Relaxed point defects in PAsB2 (P-4m2)

Each is one defect in a periodic cell, named by the atoms that it adds and removes. Nearby atoms may have rearranged, and its site needn't be the most stable one. Unless it was free, the lattice is the bulk crystal's, which may come from another functional.

One P vacancy (As17B34P16, charge -3, atomic moments summing to 1.1 μB), relaxed in r2SCAN+rVV10:
67
Lattice="-3.288 0 -9.3082 -9.864 -3.288 0 -6.576 6.576 4.6541" pbc="T T T"
B -9.868 -1.649 -8.218
B -13.159 -1.499 -8.141
As -11.523 -1.652 -7.011
As -8.217 -1.647 -7.003
As -8.212 1.639 -6.985
As -4.919 1.641 -7.011
B -14.808 0.005 -5.758
B -11.49 -0.01 -5.753
B -8.214 -0.008 -5.758
B -4.916 0.004 -5.775
B -8.213 3.283 -5.752
B -11.485 3.296 -5.746
P -13.155 -0.006 -4.675
P -6.56 -0.004 -4.667
P -3.281 0.004 -4.66
P -16.438 3.286 -4.688
P -13.118 3.288 -4.662
P -6.572 3.295 -4.657
P -9.847 -0.025 -4.64
P -9.845 3.284 -4.645
B -13.139 -1.629 -3.563
B -13.145 1.64 -3.564
B -9.852 1.616 -3.56
B -6.57 1.642 -3.552
B -16.439 1.651 -3.56
B -13.143 4.937 -3.567
B -9.862 -1.669 -3.534
B -6.586 -1.635 -3.549
B -9.847 4.802 -3.503
As -11.484 4.942 -2.37
As -8.232 4.932 -2.354
As -11.51 -1.679 -2.303
As -8.225 -1.683 -2.289
As -14.796 1.642 -2.339
As -11.509 1.638 -2.332
As -8.218 1.637 -2.323
As -4.923 1.635 -2.327
B -11.52 -0.007 -1.108
B -8.245 -0.002 -1.089
B -4.963 -0.004 -1.078
B -1.778 0.012 -1.144
B -18.087 3.285 -1.117
B -14.802 3.289 -1.112
B -11.524 3.298 -1.112
B -8.207 3.295 -1.092
B -4.935 3.29 -1.098
P -13.148 -0.01 -0.011
P -9.88 0.002 0.008
P -6.605 -0.001 -0.003
P -3.286 0 -0.037
P -16.442 3.282 -0.002
P -13.159 3.286 0.002
P -9.872 3.308 -0.015
P -6.578 3.292 0.012
B -13.164 1.634 1.097
B -6.58 1.643 1.105
B -3.289 1.635 1.089
B -9.874 1.669 1.088
B -9.853 4.931 1.098
B -6.577 4.939 1.122
As -8.223 1.65 2.327
As -11.516 1.655 2.321
As -11.507 4.933 2.33
As -14.792 1.668 2.356
As -8.216 4.971 2.362
B -14.662 3.276 3.511
B -11.48 3.291 3.567

One P vacancy (As17B34P16, charge -1, atomic moments summing to 1 μB), loosely relaxed in r2SCAN+rVV10:
67
Lattice="-3.288 0 -9.3082 -9.864 -3.288 0 -6.576 6.576 4.6541" pbc="T T T"
B -9.86 -1.645 -8.199
B -13.123 -1.487 -8.14
As -11.503 -1.642 -6.986
As -8.211 -1.648 -6.987
As -8.208 1.637 -6.983
As -4.918 1.63 -7.01
B -14.803 0.001 -5.772
B -8.213 -0.007 -5.754
B -4.92 -0.002 -5.772
B -11.499 3.289 -5.753
B -8.217 3.277 -5.757
B -11.492 -0.001 -5.746
P -13.154 0.006 -4.673
P -6.569 -0.007 -4.656
P -3.283 0.004 -4.661
P -13.144 3.291 -4.662
P -9.851 3.265 -4.653
P -6.571 3.287 -4.662
P -9.85 -0.019 -4.645
P -16.444 3.284 -4.647
B -13.156 -1.627 -3.569
B -13.149 1.647 -3.557
B -9.853 1.615 -3.552
B -6.573 1.644 -3.554
B -13.146 4.938 -3.56
B -9.868 -1.664 -3.542
B -6.587 -1.65 -3.541
B -16.43 1.639 -3.546
B -9.813 4.793 -3.513
As -11.476 4.953 -2.378
As -8.243 -1.662 -2.29
As -11.517 -1.644 -2.329
As -14.79 1.638 -2.33
As -11.504 1.641 -2.337
As -8.214 1.639 -2.326
As -4.93 1.64 -2.333
As -8.209 4.919 -2.335
B -1.827 0.003 -1.214
B -11.506 0.005 -1.1
B -8.229 0.005 -1.092
B -4.959 0.001 -1.097
B -18.087 3.284 -1.113
B -14.798 3.287 -1.105
B -11.505 3.303 -1.125
B -8.202 3.283 -1.088
B -4.928 3.285 -1.1
P -13.149 -0.002 -0.001
P -9.865 0.025 0.007
P -6.587 -0.002 0.001
P -3.302 -0.002 -0.019
P -16.442 3.277 -0.004
P -13.154 3.293 -0.007
P -9.865 3.303 -0.017
P -6.563 3.281 0.012
B -6.573 1.636 1.114
B -3.286 1.636 1.095
B -13.156 1.651 1.099
B -9.866 1.675 1.095
B -9.869 4.932 1.088
B -6.58 4.933 1.112
As -8.219 1.647 2.328
As -11.51 1.653 2.317
As -11.51 4.932 2.324
As -8.226 4.936 2.329
As -14.812 1.655 2.356
B -14.715 3.276 3.542
B -11.503 3.29 3.556

One P vacancy (As17B34P16, charge -2, atomic moments summing to 0.5 μB), loosely relaxed in r2SCAN+rVV10:
67
Lattice="-3.288 0 -9.3082 -9.864 -3.288 0 -6.576 6.576 4.6541" pbc="T T T"
B -9.867 -1.653 -8.216
B -13.161 -1.477 -8.142
As -11.52 -1.653 -7.014
As -8.22 -1.653 -6.995
As -8.215 1.642 -6.977
As -4.924 1.646 -7.006
B -14.805 0.004 -5.756
B -11.489 -0.014 -5.756
B -8.211 -0.012 -5.759
B -4.917 0.006 -5.778
B -8.214 3.287 -5.751
B -11.485 3.283 -5.747
P -13.147 -0.001 -4.672
P -6.559 -0.005 -4.666
P -3.28 0.006 -4.666
P -16.455 3.286 -4.688
P -13.125 3.287 -4.665
P -6.573 3.297 -4.655
P -9.847 -0.03 -4.644
P -9.846 3.272 -4.647
B -13.144 -1.633 -3.559
B -6.59 -1.635 -3.553
B -13.143 1.643 -3.557
B -9.851 1.611 -3.561
B -6.571 1.643 -3.558
B -16.442 1.654 -3.558
B -13.146 4.929 -3.558
B -9.851 -1.674 -3.54
B -9.859 4.783 -3.5
As -11.488 4.94 -2.36
As -8.235 4.931 -2.36
As -11.497 -1.653 -2.318
As -8.219 -1.689 -2.289
As -14.797 1.642 -2.341
As -11.5 1.646 -2.334
As -8.215 1.64 -2.327
As -4.931 1.642 -2.332
B -1.816 0.006 -1.178
B -11.51 0.004 -1.106
B -8.227 -0.003 -1.101
B -4.959 -0.001 -1.096
B -18.085 3.285 -1.121
B -14.795 3.284 -1.107
B -11.517 3.302 -1.104
B -8.202 3.298 -1.098
B -4.927 3.291 -1.102
P -13.145 -0.004 -0.008
P -9.865 0.023 -0.001
P -6.592 -0.005 0
P -3.306 -0.002 -0.01
P -16.441 3.275 -0.007
P -13.157 3.283 0.008
P -9.861 3.313 -0.013
P -6.569 3.287 0.01
B -13.168 1.634 1.108
B -6.573 1.64 1.109
B -3.293 1.642 1.097
B -9.87 1.676 1.091
B -9.863 4.94 1.1
B -6.566 4.935 1.118
As -8.22 1.643 2.325
As -11.512 1.653 2.324
As -11.515 4.926 2.327
As -8.209 4.942 2.346
As -14.794 1.677 2.368
B -14.7 3.282 3.533
B -11.489 3.289 3.573

One As vacancy (As16B34P17, charge -4, atomic moments summing to 0.6 μB), loosely relaxed in r2SCAN+rVV10:
67
Lattice="-3.288 0 -9.3082 -9.864 -3.288 0 -6.576 6.576 4.6541" pbc="T T T"
B -9.86 -1.651 -8.287
B -13.147 -1.633 -8.283
As -8.307 -1.644 -7.012
As -11.514 1.579 -6.97
As -8.226 1.639 -6.985
As -4.848 1.641 -7.009
B -14.775 -0.009 -5.759
B -8.243 -0.009 -5.76
B -4.908 0.013 -5.751
B -11.514 3.281 -5.768
B -8.21 3.285 -5.75
B -11.512 0.061 -5.653
P -13.121 -0.007 -4.666
P -9.897 -0.008 -4.662
P -6.578 0.003 -4.674
P -3.246 0.005 -4.669
P -13.167 3.29 -4.656
P -6.561 3.293 -4.653
P -16.445 3.323 -4.638
P -9.859 3.294 -4.649
B -13.144 -1.641 -3.558
B -6.583 -1.64 -3.563
B -13.174 1.644 -3.553
B -6.575 1.648 -3.554
B -9.87 -1.651 -3.549
B -9.851 1.64 -3.546
B -16.451 1.658 -3.546
B -13.175 4.934 -3.532
B -9.847 4.954 -3.544
As -11.506 -1.647 -2.32
As -8.225 -1.648 -2.333
As -11.519 1.647 -2.348
As -8.207 1.644 -2.317
As -4.912 1.646 -2.338
As -14.807 1.66 -2.316
As -11.496 4.936 -2.328
As -8.215 5.005 -2.3
B -11.5 0.02 -1.103
B -8.215 -0.007 -1.107
B -4.943 0.016 -1.1
B -1.633 -0.018 -1.099
B -14.831 3.308 -1.087
B -11.507 3.286 -1.106
B -8.212 3.304 -1.109
B -4.929 3.285 -1.096
B -18.085 3.266 -1.01
P -9.841 -3.248 0.013
P -13.132 -0.002 -0.007
P -9.849 -0.043 0.002
P -6.586 -0.049 0.01
P -3.289 -0.001 0.004
P -16.491 3.297 -0.014
P -13.164 3.293 -0.015
P -9.868 3.282 -0.006
P -6.582 3.285 0.001
B -13.148 1.647 1.097
B -9.861 1.619 1.085
B -6.591 1.625 1.104
B -3.264 1.643 1.122
B -9.893 4.932 1.097
B -6.57 4.931 1.102
As -14.792 1.639 2.326
As -11.494 1.633 2.308
As -11.524 4.921 2.338
As -8.234 4.93 2.308
B -14.788 3.281 3.551
B -11.529 3.272 3.561

One B vacancy (As17B33P17, charge -3), relaxed in r2SCAN+rVV10:
67
Lattice="-3.288 0 -9.3082 -9.864 -3.288 0 -6.576 6.576 4.6541" pbc="T T T"
B -9.888 -1.646 -8.171
As -11.622 -1.645 -7.038
As -8.227 -1.644 -6.989
As -11.525 1.631 -6.983
As -8.208 1.638 -6.991
As -4.814 1.648 -7.047
B -14.806 -0.02 -5.763
B -11.494 -0.026 -5.753
B -8.22 -0.002 -5.753
B -4.942 0.031 -5.756
B -11.505 3.282 -5.761
B -8.212 3.278 -5.755
P -13.15 0.004 -4.666
P -9.869 -0.008 -4.654
P -6.567 -0.004 -4.658
P -3.285 0.016 -4.66
P -13.153 3.292 -4.661
P -6.558 3.292 -4.665
P -16.451 3.294 -4.649
P -9.855 3.264 -4.649
P -9.86 6.559 -4.629
B -9.853 1.629 -3.551
B -13.156 1.652 -3.563
B -6.569 1.653 -3.561
B -9.859 4.907 -3.573
B -9.862 -1.651 -3.542
B -13.142 -1.635 -3.544
B -6.597 -1.643 -3.539
B -16.451 1.647 -3.543
B -13.143 4.934 -3.543
As -8.231 -1.651 -2.301
As -11.497 -1.645 -2.309
As -14.797 1.645 -2.331
As -11.514 1.644 -2.34
As -8.205 1.643 -2.331
As -4.927 1.643 -2.328
As -11.493 4.946 -2.331
As -8.226 4.947 -2.322
B -11.487 0.023 -1.102
B -8.242 0.022 -1.092
B -4.934 0.001 -1.089
B -1.62 -0.023 -1.093
B -18.069 3.32 -1.097
B -14.799 3.29 -1.098
B -11.511 3.297 -1.112
B -8.215 3.296 -1.104
B -4.926 3.288 -1.095
P -13.134 -0.012 -0.003
P -9.87 0.009 0.024
P -6.588 -0.008 0.008
P -3.275 0.004 0.005
P -16.444 3.281 0.003
P -13.152 3.286 0
P -9.867 3.308 -0.004
P -6.575 3.283 0.006
B -13.148 1.63 1.096
B -6.588 1.64 1.115
B -3.267 1.642 1.131
B -9.872 1.669 1.074
B -9.869 4.948 1.089
B -6.57 4.925 1.112
As -14.784 1.634 2.322
As -11.5 1.636 2.32
As -11.512 4.933 2.325
As -8.23 4.931 2.319
B -14.82 3.258 3.564
B -11.521 3.288 3.552

One B vacancy (As17B33P17, charge -2, atomic moments summing to 0.6 μB), relaxed in r2SCAN+rVV10:
67
Lattice="-3.288 0 -9.3082 -9.864 -3.288 0 -6.576 6.576 4.6541" pbc="T T T"
B -9.943 -1.649 -8.188
As -11.658 -1.66 -6.968
As -8.261 -1.645 -6.989
As -8.174 1.636 -6.993
As -4.78 1.667 -6.996
B -14.786 0.004 -5.754
B -8.217 -0.002 -5.758
B -4.914 0.02 -5.757
B -11.505 3.279 -5.761
B -8.206 3.275 -5.761
B -11.506 -0.012 -5.743
P -9.866 -0.011 -4.655
P -6.566 0.002 -4.662
P -16.464 3.29 -4.654
P -13.158 3.296 -4.663
P -9.854 3.256 -4.659
P -6.563 3.288 -4.66
P -13.148 0.018 -4.643
P -3.282 0.004 -4.638
P -9.858 6.541 -4.642
B -9.857 1.628 -3.557
B -6.57 1.65 -3.559
B -13.16 1.665 -3.554
B -9.862 4.895 -3.583
B -9.862 -1.653 -3.546
B -13.141 -1.634 -3.538
B -6.586 -1.639 -3.546
B -16.451 1.646 -3.545
B -13.163 4.936 -3.547
As -11.495 -1.644 -2.31
As -8.23 -1.649 -2.308
As -14.801 1.649 -2.328
As -8.216 1.637 -2.331
As -4.93 1.642 -2.325
As -11.514 1.658 -2.347
As -11.502 4.942 -2.338
As -8.234 4.934 -2.325
B -11.493 0.035 -1.121
B -8.251 0.013 -1.092
B -4.936 0.001 -1.087
B -1.618 -0.028 -1.103
B -18.075 3.294 -1.08
B -14.804 3.292 -1.097
B -11.51 3.301 -1.112
B -8.218 3.29 -1.105
B -4.927 3.289 -1.098
P -13.127 -0.002 -0.016
P -9.897 0.028 0.018
P -6.6 -0.008 0.005
P -3.267 0 -0.003
P -16.44 3.275 0.01
P -13.151 3.289 -0.004
P -9.868 3.314 -0.005
P -6.573 3.279 0
B -13.142 1.633 1.093
B -6.564 1.638 1.11
B -3.208 1.647 1.104
B -9.866 1.68 1.073
B -9.868 4.941 1.102
B -6.569 4.918 1.109
As -14.779 1.628 2.315
As -8.226 1.634 2.322
As -11.496 1.653 2.321
As -11.513 4.935 2.329
As -8.224 4.922 2.317
B -14.816 3.253 3.545
B -11.525 3.295 3.557

One interstitial P atom (As17B34P18, charge +1), loosely relaxed in r2SCAN+rVV10:
69
Lattice="-3.288 0 -9.3082 -9.864 -3.288 0 -6.576 6.576 4.6541" pbc="T T T"
B -9.835 -1.653 -8.208
B -13.227 -1.315 -8.168
As -11.518 -1.66 -7.021
As -8.197 -1.656 -6.969
As -11.488 1.655 -6.965
As -8.211 1.611 -6.948
As -4.978 1.692 -6.938
B -11.489 -0.019 -5.755
B -4.888 0.007 -5.765
B -8.194 -0.029 -5.731
B -14.788 0.051 -5.741
B -8.177 3.244 -5.738
B -11.438 3.283 -5.717
P -13.142 0.028 -4.669
P -16.229 3.28 -4.654
P -9.845 -0.075 -4.64
P -6.55 -0.013 -4.642
P -3.269 0.029 -4.648
P -9.802 3.11 -4.643
P -13.066 3.297 -4.648
P -6.549 3.286 -4.636
P -18.886 2.726 -4.305
B -13.195 -1.598 -3.586
B -13.133 4.941 -3.557
B -9.859 -1.703 -3.524
B -6.557 -1.648 -3.524
B -9.84 1.533 -3.532
B -16.374 1.631 -3.525
B -6.56 1.641 -3.54
B -13.124 1.66 -3.547
B -9.774 4.564 -3.436
As -11.565 -1.567 -2.399
As -8.219 -1.674 -2.27
As -14.749 1.634 -2.302
As -8.196 1.612 -2.309
As -11.494 1.669 -2.33
As -4.94 1.652 -2.316
As -11.47 4.942 -2.349
As -8.119 4.841 -2.212
B -1.945 0.07 -1.176
B -8.236 0.002 -1.06
B -5.017 0.011 -1.092
B -11.515 0.051 -1.103
B -18.079 3.282 -1.097
B -14.774 3.281 -1.088
B -11.489 3.319 -1.093
B -4.919 3.285 -1.075
B -8.169 3.224 -1.018
P -10.402 -2.592 -0.17
P -13.139 -0.001 0.004
P -6.605 -0.002 0.021
P -3.433 0.02 0.016
P -9.882 0.212 0.007
P -16.422 3.268 0.01
P -13.133 3.291 0.009
P -9.842 3.357 0.024
P -6.538 3.26 0.061
B -13.109 1.637 1.093
B -6.556 1.626 1.145
B -3.315 1.652 1.122
B -9.85 1.771 1.125
B -6.553 4.937 1.138
B -9.833 4.985 1.128
As -14.735 1.582 2.307
As -11.479 1.682 2.333
As -11.487 4.947 2.344
As -8.19 4.952 2.374
B -14.479 3.19 3.517
B -11.364 3.308 3.561

One interstitial P atom (As17B34P18, charge -1), loosely relaxed in r2SCAN+rVV10:
69
Lattice="-3.288 0 -9.3082 -9.864 -3.288 0 -6.576 6.576 4.6541" pbc="T T T"
B -13.218 -1.616 -8.204
B -10.067 -1.295 -8.127
As -8.315 -1.671 -7.057
As -4.965 1.618 -6.969
As -8.249 1.659 -6.968
As -11.624 -1.504 -6.876
B -14.794 -0.029 -5.763
B -8.257 -0.019 -5.765
B -4.952 -0.02 -5.751
B -11.427 3.318 -5.758
B -11.585 0.109 -5.683
B -8.19 3.306 -5.73
P -6.606 -0.057 -4.66
P -3.306 -0.005 -4.655
P -9.909 0.051 -4.671
P -6.542 3.153 -4.656
P -13.033 3.28 -4.681
P -9.827 3.313 -4.664
P -13.192 0.037 -4.615
P -15.589 2.851 -4.351
P -17.345 3.753 -4.362
B -9.934 -1.574 -3.594
B -6.591 1.559 -3.553
B -9.869 1.68 -3.555
B -13.19 4.924 -3.577
B -9.877 4.965 -3.587
B -6.608 -1.685 -3.548
B -16.284 1.318 -3.458
B -13.153 1.651 -3.506
B -3.324 1.654 -3.549
As -8.3 -1.564 -2.411
As -8.176 5 -2.41
As -11.558 -1.622 -2.332
As -11.503 1.649 -2.32
As -4.957 1.615 -2.309
As -8.238 1.693 -2.34
As -11.529 4.932 -2.349
As -14.739 1.543 -2.196
B -11.538 0.009 -1.088
B -5.008 -0.012 -1.074
B -1.786 0.03 -1.102
B -8.267 0.054 -1.138
B -18.096 3.332 -1.113
B -14.844 3.288 -1.104
B -11.528 3.298 -1.11
B -8.232 3.356 -1.117
B -4.916 3.224 -1.002
P -9.88 0.008 -0.027
P -3.374 0.001 0.006
P -0.167 0.037 -0.041
P -6.649 0.16 -0.01
P -16.471 3.335 0.002
P -13.179 3.281 -0.012
P -9.879 3.305 -0.019
P -6.601 3.357 0.018
P -13.158 -0.029 0.055
B -9.856 1.639 1.048
B -3.317 1.627 1.141
B -13.17 1.653 1.114
B -6.609 1.749 1.107
B -9.9 4.938 1.119
B -6.592 4.992 1.122
As -11.473 1.585 2.257
As -8.242 1.688 2.323
As -8.249 4.962 2.336
As -14.8 1.694 2.364
As -11.555 4.892 2.362
B -11.268 3.176 3.434
B -15.085 3.423 3.423

One interstitial P atom (As17B34P18, charge -3), relaxed in r2SCAN+rVV10:
69
Lattice="-3.288 0 -9.3082 -9.864 -3.288 0 -6.576 6.576 4.6541" pbc="T T T"
P -11.383 -2.57 -8.75
B -13.107 -1.717 -8.363
B -9.77 -1.693 -8.407
As -8.299 -1.642 -6.965
As -8.213 1.649 -6.967
As -4.867 1.615 -7.013
As -11.49 1.652 -6.97
As -11.745 -1.474 -6.538
B -14.74 -0.011 -5.775
B -4.921 -0.012 -5.76
B -11.434 3.295 -5.752
B -8.226 0.01 -5.719
B -8.174 3.301 -5.73
B -11.485 0.184 -5.558
P -6.571 -0.012 -4.651
P -13.063 3.28 -4.668
P -9.821 3.285 -4.654
P -6.509 3.271 -4.666
P -3.293 -0.02 -4.639
P -13.156 0.058 -4.607
P -9.844 0.067 -4.595
P -15.883 3.162 -4.582
B -13.175 -1.622 -3.566
B -9.907 -1.598 -3.56
B -6.557 1.647 -3.557
B -13.2 4.922 -3.553
B -9.926 4.936 -3.605
B -6.601 -1.671 -3.548
B -16.318 1.588 -3.542
B -13.181 1.676 -3.493
B -9.828 1.675 -3.5
As -8.282 -1.616 -2.369
As -8.206 5.072 -2.429
As -11.566 -1.636 -2.337
As -11.511 1.642 -2.323
As -8.19 1.704 -2.314
As -4.929 1.651 -2.322
As -11.536 4.918 -2.34
As -14.781 1.626 -2.24
B -1.896 -0.04 -1.198
B -11.522 -0.001 -1.094
B -8.226 0.026 -1.139
B -4.989 0 -1.127
B -14.836 3.298 -1.065
B -11.524 3.275 -1.106
B -8.202 3.365 -1.123
B -18.088 3.317 -1.006
B -4.913 3.273 -1.041
P -0.344 -0.092 -0.173
P -9.852 -0.019 -0.053
P -13.147 -0.017 0.041
P -6.589 0.009 -0.043
P -3.405 -0.009 -0.008
P -16.45 3.3 0.044
P -13.168 3.28 0.005
P -9.863 3.281 -0.035
P -6.589 3.305 0.017
B -13.153 1.649 1.132
B -9.831 1.607 1.052
B -6.576 1.642 1.109
B -3.294 1.618 1.117
B -9.912 4.894 1.074
B -6.573 4.939 1.141
As -11.447 1.607 2.267
As -11.52 4.896 2.31
As -8.283 4.904 2.286
As -14.797 1.677 2.381
B -11.263 3.224 3.433
B -15.147 3.357 3.479

One interstitial P atom (As17B34P18, charge +2, atomic moments summing to 0.5 μB), loosely relaxed in r2SCAN+rVV10:
69
Lattice="-3.288 0 -9.3082 -9.864 -3.288 0 -6.576 6.576 4.6541" pbc="T T T"
B -9.8 -1.871 -8.156
B -13.176 -1.675 -8.234
As -8.199 1.643 -6.97
As -4.944 1.637 -6.962
As -8.187 -1.66 -6.946
As -11.547 -1.697 -6.716
B -8.227 -0.002 -5.75
B -4.93 -0.021 -5.757
B -11.514 3.267 -5.761
B -14.79 -0.012 -5.75
B -11.507 0.041 -5.695
B -8.213 3.273 -5.74
P -6.572 -0.025 -4.66
P -16.394 3.134 -4.671
P -13.151 3.269 -4.659
P -9.868 3.262 -4.662
P -9.876 6.511 -4.673
P -13.162 0.008 -4.635
P -9.851 -0.001 -4.636
P -3.317 -0.04 -4.622
P -6.568 3.236 -4.645
B -13.151 -1.655 -3.555
B -9.891 -1.661 -3.573
B -6.567 -1.669 -3.568
B -13.153 4.916 -3.559
B -16.432 1.553 -3.531
B -13.171 1.648 -3.545
B -9.877 1.634 -3.544
B -6.569 1.606 -3.55
B -9.878 4.896 -3.547
As -8.229 -1.706 -2.404
As -8.222 1.671 -2.351
As -11.517 -1.663 -2.336
As -14.798 1.628 -2.318
As -11.53 1.652 -2.346
As -4.923 1.653 -2.344
As -11.515 4.916 -2.329
As -8.228 4.893 -2.333
B -8.287 -0.013 -1.194
B -11.605 0.005 -1.148
B -4.856 0 -1.131
B -1.646 -0.021 -1.11
B -14.803 3.261 -1.085
B -11.517 3.277 -1.107
B -8.233 3.277 -1.083
B -4.953 3.281 -1.098
B -18.095 3.169 -1.017
P -13.186 -0.011 -0.005
P -3.256 -0.011 0.004
P -10.028 0.085 -0.045
P -6.426 0.219 -0.049
P -16.435 3.259 0.024
P -13.149 3.262 -0.003
P -9.882 3.289 -0.003
P -6.582 3.32 -0.002
P -8.063 -1.139 0.38
B -13.163 1.624 1.103
B -3.281 1.635 1.099
B -9.891 1.656 1.1
B -6.555 1.722 1.13
B -9.887 4.907 1.127
B -6.576 4.926 1.13
As -14.795 1.608 2.327
As -11.522 1.62 2.321
As -8.227 1.624 2.307
As -11.524 4.903 2.341
As -8.23 4.909 2.328
B -11.491 3.25 3.548
B -14.783 3.253 3.552

One interstitial As atom (As18B34P17, charge +1), loosely relaxed in r2SCAN+rVV10:
69
Lattice="-3.288 0 -9.3082 -9.864 -3.288 0 -6.576 6.576 4.6541" pbc="T T T"
B -13.208 -1.683 -8.211
B -9.944 -2.053 -8.109
As -11.595 -1.714 -6.954
As -8.248 -1.646 -7.019
As -4.955 1.615 -6.964
As -8.18 1.722 -6.856
B -11.505 -0.006 -5.804
B -8.259 -0.007 -5.751
B -11.531 3.272 -5.779
B -14.813 -0.03 -5.746
B -4.978 -0.031 -5.749
B -8.217 3.338 -5.668
P -13.149 -0.004 -4.69
P -9.894 0.003 -4.674
P -13.159 3.27 -4.671
P -9.899 3.276 -4.651
P -9.84 6.542 -4.663
P -6.614 -0.048 -4.65
P -3.346 -0.037 -4.646
P -16.457 3.044 -4.643
P -6.577 3.212 -4.609
B -9.963 -1.653 -3.632
B -13.17 -1.646 -3.591
B -13.165 1.634 -3.57
B -9.901 1.64 -3.552
B -13.157 4.92 -3.581
B -9.902 4.909 -3.551
B -6.626 -1.665 -3.541
B -16.451 1.495 -3.51
B -6.614 1.566 -3.533
As -11.549 -1.663 -2.351
As -8.342 -1.741 -2.435
As -4.932 1.679 -2.376
As -14.797 1.646 -2.337
As -11.55 1.628 -2.332
As -8.264 1.621 -2.316
As -11.541 4.912 -2.329
As -8.264 4.874 -2.334
B -8.603 -0.07 -1.26
B -4.683 0.081 -1.168
B -11.635 -0.02 -1.117
B -1.555 -0.016 -1.122
B -18.149 3.217 -1.095
B -14.812 3.297 -1.11
B -11.548 3.271 -1.104
B -8.271 3.27 -1.076
B -4.974 3.313 -1.114
As -7.124 -0.711 -0.189
P -13.225 -0.011 -0.002
P -10.052 -0.043 -0.009
P -3.133 -0.009 -0.027
P -16.492 3.312 -0.045
P -13.182 3.268 0.005
P -9.917 3.264 0.006
P -6.609 3.445 -0.024
P -5.671 0.572 0.422
B -13.185 1.626 1.106
B -9.908 1.609 1.079
B -3.289 1.645 1.111
B -9.911 4.905 1.125
B -6.612 5.018 1.088
B -6.549 2.005 1.194
As -14.829 1.623 2.322
As -11.537 1.609 2.326
As -8.235 1.638 2.275
As -8.241 4.925 2.316
As -11.568 4.918 2.375
B -14.8 3.231 3.549
B -11.529 3.238 3.575

One interstitial As atom (As18B34P17, charge -1), loosely relaxed in r2SCAN+rVV10:
69
Lattice="-3.288 0 -9.3082 -9.864 -3.288 0 -6.576 6.576 4.6541" pbc="T T T"
B -13.216 -1.617 -8.206
B -10.036 -1.242 -8.072
As -8.297 -1.667 -7.043
As -4.963 1.617 -6.968
As -8.249 1.659 -6.968
As -11.625 -1.493 -6.861
B -14.794 -0.029 -5.764
B -8.251 -0.014 -5.76
B -11.419 3.323 -5.761
B -4.95 -0.021 -5.749
B -11.592 0.123 -5.677
B -8.188 3.306 -5.73
P -6.603 -0.054 -4.656
P -3.308 -0.005 -4.65
P -9.912 0.056 -4.675
P -6.539 3.154 -4.657
P -13.02 3.284 -4.684
P -9.823 3.313 -4.666
P -13.196 0.041 -4.612
As -17.35 3.742 -4.361
P -15.508 2.827 -4.33
B -9.944 -1.566 -3.606
B -6.59 1.56 -3.551
B -9.867 1.68 -3.556
B -13.182 4.928 -3.577
B -9.878 4.963 -3.588
B -6.611 -1.686 -3.548
B -16.273 1.313 -3.454
B -13.153 1.655 -3.505
B -3.328 1.656 -3.547
As -8.312 -1.563 -2.425
As -8.177 4.997 -2.408
As -11.561 -1.621 -2.336
As -11.501 1.647 -2.322
As -4.96 1.614 -2.305
As -8.238 1.687 -2.338
As -11.526 4.931 -2.347
As -14.732 1.538 -2.182
B -11.539 0.007 -1.089
B -8.267 0.046 -1.134
B -5.012 -0.012 -1.069
B -1.8 0.029 -1.11
B -18.1 3.332 -1.111
B -14.842 3.288 -1.098
B -11.53 3.295 -1.11
B -8.237 3.349 -1.117
B -4.917 3.22 -0.995
P -0.186 0.031 -0.054
P -9.882 0.005 -0.028
P -3.378 0.002 0.007
P -6.648 0.168 -0.002
P -16.473 3.337 -0.001
P -13.178 3.28 -0.009
P -9.883 3.302 -0.019
P -6.609 3.357 0.013
P -13.157 -0.032 0.056
B -9.859 1.636 1.045
B -3.314 1.626 1.143
B -13.17 1.651 1.111
B -6.611 1.759 1.107
B -9.906 4.936 1.119
B -6.602 4.988 1.109
As -11.473 1.581 2.253
As -14.812 1.68 2.341
As -8.244 1.694 2.321
As -8.254 4.963 2.33
As -11.561 4.892 2.367
B -11.252 3.171 3.424
B -15.141 3.402 3.356

One interstitial As atom (As18B34P17, charge -3), loosely relaxed in r2SCAN+rVV10:
69
Lattice="-3.288 0 -9.3082 -9.864 -3.288 0 -6.576 6.576 4.6541" pbc="T T T"
B -13.499 -1.79 -8.387
B -9.595 -1.54 -8.297
As -12.014 -2.696 -7.321
As -11.151 -0.724 -7.327
As -8.137 -1.629 -6.958
As -8.26 1.631 -6.968
As -5.046 1.606 -6.991
B -14.806 -0.033 -5.768
B -8.211 0.003 -5.721
B -4.956 -0.03 -5.742
B -8.224 3.263 -5.736
B -11.517 3.398 -5.732
B -11.428 0.214 -5.616
P -13.13 -0.012 -4.701
P -13.157 3.295 -4.657
P -3.343 -0.075 -4.608
P -9.824 0.029 -4.59
P -6.575 -0.019 -4.627
P -16.492 3.286 -4.578
P -9.864 3.275 -4.642
P -6.579 3.261 -4.64
B -13.144 -1.659 -3.615
B -9.873 -1.653 -3.558
B -13.149 1.626 -3.575
B -9.864 4.897 -3.563
B -6.596 -1.677 -3.533
B -16.446 1.596 -3.516
B -6.571 1.619 -3.532
B -9.823 1.652 -3.499
B -13.112 4.934 -3.549
As -11.524 -1.648 -2.358
As -4.89 1.66 -2.377
As -8.241 -1.7 -2.314
As -14.791 1.633 -2.332
As -11.516 1.619 -2.338
As -8.2 1.572 -2.282
As -8.193 4.705 -2.275
As -11.476 4.918 -2.342
B -4.887 0.031 -1.185
B -1.719 -0.034 -1.212
B -8.199 -0.068 -1.083
B -11.512 -0.014 -1.1
B -14.812 3.28 -1.108
B -11.53 3.262 -1.122
B -4.931 3.279 -1.104
B -8.214 3.142 -1.032
B -8.285 6.302 -0.933
P -6.466 0.043 -0.096
P -9.856 -0.068 0.032
P -13.165 -0.021 -0.003
P -3.296 -0.002 -0.035
P -9.893 3.225 -0.001
P -16.468 3.276 -0.011
P -13.165 3.262 -0.005
P -6.568 3.285 0.01
B -13.176 1.615 1.105
B -9.898 1.618 1.125
B -3.377 1.622 1.094
B -6.579 1.664 1.11
B -9.943 4.859 1.1
B -6.595 4.936 1.095
As -14.813 1.614 2.339
As -11.539 1.624 2.341
As -8.273 4.936 2.253
As -8.25 1.799 2.357
As -11.545 4.896 2.354
B -14.835 3.251 3.575
B -11.552 3.256 3.598
P -6.717 6.486 4.518
